Relaxed surfaces of Ti4N (Cmmm)

Miller indices refer to the conventional cell with roughly a = 7.0 Å, b = 7.0 Å, c = 3.0 Å. A slab's termination, or an adsorbate's site, needn't be the most stable one. Unless it was free, the lattice is the bulk crystal's, which may come from another functional.

A (110) slab (2 N and 8 Ti atoms), relaxed in r2SCAN:
10
Lattice="3.0178 0 0 0 4.9143 0 0 0 22.5336" pbc="T T F"
Ti 1.509 1.345 7.132
Ti 0 3.697 7.958
N 1.509 2.523 8.747
Ti 0 1.332 9.575
Ti 1.509 3.827 10.376
Ti 1.509 1.087 12.158
Ti 0 3.582 12.959
N 1.509 2.391 13.786
Ti 0 1.218 14.576
Ti 1.509 3.57 15.401

A (110) slab with Cl added as an adsorbate (1 Cl, 8 N and 32 Ti atoms), relaxed in r2SCAN with the first 20 atoms held:
41
Lattice="6.0355 4.9143 0 -6.0355 4.9143 0 0 0 22.5336" pbc="T T F"
Ti -1.509 1.345 5.882
Ti 1.509 1.345 5.882
Ti -1.509 6.259 5.882
Ti 1.509 6.259 5.882
Ti -3.018 3.697 6.708
Ti 0 3.697 6.708
Ti 3.018 3.697 6.708
Ti 0 8.611 6.708
N -1.509 2.523 7.497
N 1.509 2.523 7.497
N -1.509 7.437 7.497
N 1.509 7.437 7.497
Ti 0 1.332 8.325
Ti -3.018 6.247 8.325
Ti 0 6.247 8.325
Ti 3.018 6.247 8.325
Ti -4.527 3.827 9.126
Ti -1.509 3.827 9.126
Ti 1.509 3.827 9.126
Ti 4.527 3.827 9.126
Ti -4.522 6.004 10.893
Ti -1.502 6.001 10.925
Ti 1.502 6.001 10.925
Ti 4.522 6.004 10.893
Ti -3.025 3.571 11.697
Ti 0 3.592 11.715
Ti 3.025 3.571 11.697
Ti 0 8.502 11.711
N -1.511 2.4 12.519
N 1.511 2.4 12.519
N -1.501 7.309 12.549
N 1.501 7.309 12.549
Ti 0 1.22 13.285
Ti -3.03 6.134 13.309
Ti 3.03 6.134 13.309
Ti 0 6.165 13.402
Ti -1.526 8.519 14.145
Ti 1.526 8.519 14.145
Ti -1.515 3.572 14.161
Ti 1.515 3.572 14.161
Cl 0 4.628 15.735

A (110) slab with Cl added as an adsorbate (1 Cl, 8 N and 32 Ti atoms), relaxed in r2SCAN with the first 20 atoms held:
41
Lattice="6.0355 4.9143 0 -6.0355 4.9143 0 0 0 22.5336" pbc="T T F"
Ti -1.509 1.345 5.882
Ti 1.509 1.345 5.882
Ti -1.509 6.259 5.882
Ti 1.509 6.259 5.882
Ti -3.018 3.697 6.708
Ti 0 3.697 6.708
Ti 3.018 3.697 6.708
Ti 0 8.611 6.708
N -1.509 2.523 7.497
N 1.509 2.523 7.497
N -1.509 7.437 7.497
N 1.509 7.437 7.497
Ti 0 1.332 8.325
Ti -3.018 6.247 8.325
Ti 0 6.247 8.325
Ti 3.018 6.247 8.325
Ti -4.527 3.827 9.126
Ti -1.509 3.827 9.126
Ti 1.509 3.827 9.126
Ti 4.527 3.827 9.126
Ti -4.527 6.005 10.935
Ti -1.508 6.004 10.901
Ti 1.509 5.992 10.902
Ti 4.525 6.004 10.901
Ti -3.015 3.582 11.701
Ti -0.001 3.588 11.696
Ti 3.019 3.588 11.696
Ti -0.003 8.496 11.701
N -1.512 2.397 12.524
N -1.505 7.312 12.524
N 1.509 7.3 12.521
N 1.509 2.404 12.569
Ti -0.035 1.24 13.344
Ti -0.001 6.126 13.316
Ti 3.018 6.126 13.316
Ti -2.983 6.154 13.344
Ti -1.499 3.605 14.123
Ti 1.509 3.685 14.115
Ti -1.519 8.519 14.123
Ti 1.509 8.472 14.118
Cl -4.527 5.691 15.328

A (110) slab with Cl added as an adsorbate (1 Cl, 8 N and 32 Ti atoms), relaxed in r2SCAN with the first 20 atoms held:
41
Lattice="6.0355 4.9143 0 -6.0355 4.9143 0 0 0 22.5336" pbc="T T F"
Ti -1.509 1.345 5.882
Ti 1.509 1.345 5.882
Ti -1.509 6.259 5.882
Ti 1.509 6.259 5.882
Ti -3.018 3.697 6.708
Ti 0 3.697 6.708
Ti 3.018 3.697 6.708
Ti 0 8.611 6.708
N -1.509 2.523 7.497
N 1.509 2.523 7.497
N -1.509 7.437 7.497
N 1.509 7.437 7.497
Ti 0 1.332 8.325
Ti -3.018 6.247 8.325
Ti 0 6.247 8.325
Ti 3.018 6.247 8.325
Ti -4.527 3.827 9.126
Ti -1.509 3.827 9.126
Ti 1.509 3.827 9.126
Ti 4.527 3.827 9.126
Ti -4.527 5.999 10.895
Ti -1.504 6.01 10.901
Ti 1.509 6.006 10.906
Ti 4.522 6.01 10.901
Ti -3.015 3.584 11.718
Ti 0.005 3.579 11.74
Ti 3.013 3.579 11.74
Ti -0.003 8.499 11.718
N -1.509 2.388 12.54
N 1.509 2.372 12.534
N -1.509 7.302 12.54
N 1.509 7.303 12.53
Ti 0 1.192 13.303
Ti -3.018 6.106 13.303
Ti -0.003 6.128 13.325
Ti 3.021 6.128 13.325
Ti -1.516 3.533 14.184
Ti 1.509 3.537 14.246
Ti -1.502 8.447 14.184
Ti 1.509 8.462 14.158
Cl 1.509 3.752 16.478

A (110) slab with OH added as an adsorbate (1 H, 8 N, 1 O and 32 Ti atoms), relaxed in r2SCAN with the first 20 atoms held:
42
Lattice="6.0355 4.9143 0 -6.0355 4.9143 0 0 0 22.5336" pbc="T T F"
Ti -1.509 1.345 5.882
Ti 1.509 1.345 5.882
Ti -1.509 6.259 5.882
Ti 1.509 6.259 5.882
Ti -3.018 3.697 6.708
Ti 0 3.697 6.708
Ti 3.018 3.697 6.708
Ti 0 8.611 6.708
N -1.509 2.523 7.497
N 1.509 2.523 7.497
N -1.509 7.437 7.497
N 1.509 7.437 7.497
Ti 0 1.332 8.325
Ti -3.018 6.247 8.325
Ti 0 6.247 8.325
Ti 3.018 6.247 8.325
Ti -4.527 3.827 9.126
Ti -1.509 3.827 9.126
Ti 1.509 3.827 9.126
Ti 4.527 3.827 9.126
Ti -4.537 5.999 10.935
Ti -1.516 6.001 10.891
Ti 1.516 6.001 10.891
Ti 4.538 5.999 10.935
Ti -3.007 3.584 11.694
Ti 0 3.583 11.718
Ti 3.008 3.584 11.695
Ti 0 8.486 11.68
N -1.516 7.317 12.513
N 1.517 7.317 12.513
N -1.504 2.399 12.554
N 1.504 2.399 12.554
Ti 0 6.144 13.286
Ti -3.009 6.155 13.312
Ti 3.009 6.155 13.312
Ti 0 1.253 13.443
Ti -1.463 8.524 14.126
Ti 1.464 8.524 14.126
Ti -1.509 3.605 14.151
Ti 1.509 3.605 14.151
O 0 9.556 15.109
H 0.001 0.173 15.964
